Relaxed structures: Fm-3m Al(111) on Fm-3m Xe(111)

7 cells of Al(111) on 3 of Xe(111), with [12-3] along [1-21]; the film is strained by +0.7% and +0.7% in the plane and −0.4% along its normal. The learned potential PET-MAD placed the film on the substrate, for up to three pairs of terminations. DFT then relaxed up to 6 Å on each side of the interface, with the rest of the substrate held and the rest of the film rigid, and the same atoms of each slab alone.

The interface (Al42Xe18), relaxed in r2SCAN+rVV10:
60
Lattice="0 7.4966 0 -6.4922 -3.7483 0 0 0 48" pbc="T T F"
Xe -2.173 1.24 7.27
Xe -4.337 4.989 7.27
Xe -0.009 4.989 7.27
Xe -2.176 -1.25 10.883
Xe -4.34 2.498 10.883
Xe -0.012 2.498 10.883
Xe -4.328 0 14.493
Xe 0 0 14.493
Xe -2.164 3.748 14.493
Xe -4.328 -2.499 18.027
Xe -2.164 1.249 18.027
Xe 0 4.998 18.027
Xe -6.476 -1.249 21.617
Xe -4.31 2.499 21.615
Xe -2.146 6.248 21.617
Xe -6.482 -3.731 25.211
Xe -4.317 0.017 25.204
Xe -2.155 3.765 25.208
Al -6.418 -3.654 29.247
Al -4.563 -1.515 29.236
Al -2.707 0.631 29.234
Al -5.494 1.166 29.235
Al -0.852 2.771 29.236
Al -3.638 3.305 29.238
Al -1.782 5.451 29.235
Al -6.115 -2.068 31.563
Al -1.48 -0.463 31.563
Al -4.26 0.073 31.562
Al -2.405 2.213 31.562
Al -5.186 2.749 31.564
Al -0.549 4.357 31.562
Al -3.333 4.893 31.562
Al -3.035 -1.012 33.874
Al -5.817 -0.477 33.874
Al -1.18 1.13 33.874
Al -3.962 1.665 33.874
Al -2.107 3.807 33.874
Al -4.89 4.343 33.874
Al -0.252 5.949 33.874
Al -6.435 -3.689 36.161
Al -4.58 -1.548 36.161
Al -2.726 0.594 36.161
Al -5.508 1.13 36.161
Al -0.871 2.736 36.161
Al -3.653 3.272 36.161
Al -1.798 5.414 36.161
Al -6.125 -2.086 38.444
Al -1.488 -0.479 38.444
Al -4.271 0.056 38.444
Al -2.416 2.198 38.444
Al -5.198 2.733 38.444
Al -0.561 4.34 38.444
Al -3.343 4.875 38.444
Al -3.038 -1.017 40.752
Al -5.821 -0.482 40.752
Al -1.184 1.125 40.752
Al -3.966 1.66 40.752
Al -2.111 3.802 40.752
Al -4.893 4.337 40.752
Al -0.256 5.944 40.752

The strained slab of Fm-3m Al(111) alone (Al42), relaxed in r2SCAN+rVV10:
42
Lattice="0 7.4966 0 -6.4922 -3.7483 0 0 0 25.6" pbc="T T F"
Al -6.415 -3.64 7.022
Al -4.56 -1.498 7.022
Al -2.705 0.644 7.022
Al -5.488 1.18 7.022
Al -0.85 2.786 7.022
Al -3.633 3.322 7.022
Al -1.778 5.464 7.022
Al -6.11 -2.054 9.345
Al -1.472 -0.447 9.345
Al -4.255 0.088 9.345
Al -2.4 2.23 9.345
Al -5.182 2.766 9.345
Al -0.545 4.372 9.345
Al -3.327 4.908 9.345
Al -3.026 -0.986 11.657
Al -5.809 -0.45 11.657
Al -1.171 1.156 11.657
Al -3.954 1.691 11.657
Al -2.099 3.833 11.657
Al -4.881 4.369 11.657
Al -0.244 5.975 11.657
Al -6.427 -3.663 13.944
Al -4.572 -1.521 13.944
Al -2.717 0.621 13.944
Al -5.499 1.156 13.944
Al -0.862 2.762 13.944
Al -3.644 3.298 13.944
Al -1.79 5.44 13.944
Al -6.117 -2.06 16.227
Al -1.48 -0.453 16.227
Al -4.262 0.082 16.227
Al -2.407 2.224 16.227
Al -5.189 2.76 16.227
Al -0.552 4.366 16.227
Al -3.334 4.901 16.227
Al -3.03 -0.991 18.534
Al -5.812 -0.456 18.534
Al -1.175 1.151 18.534
Al -3.957 1.686 18.534
Al -2.102 3.828 18.534
Al -4.885 4.364 18.534
Al -0.247 5.97 18.534
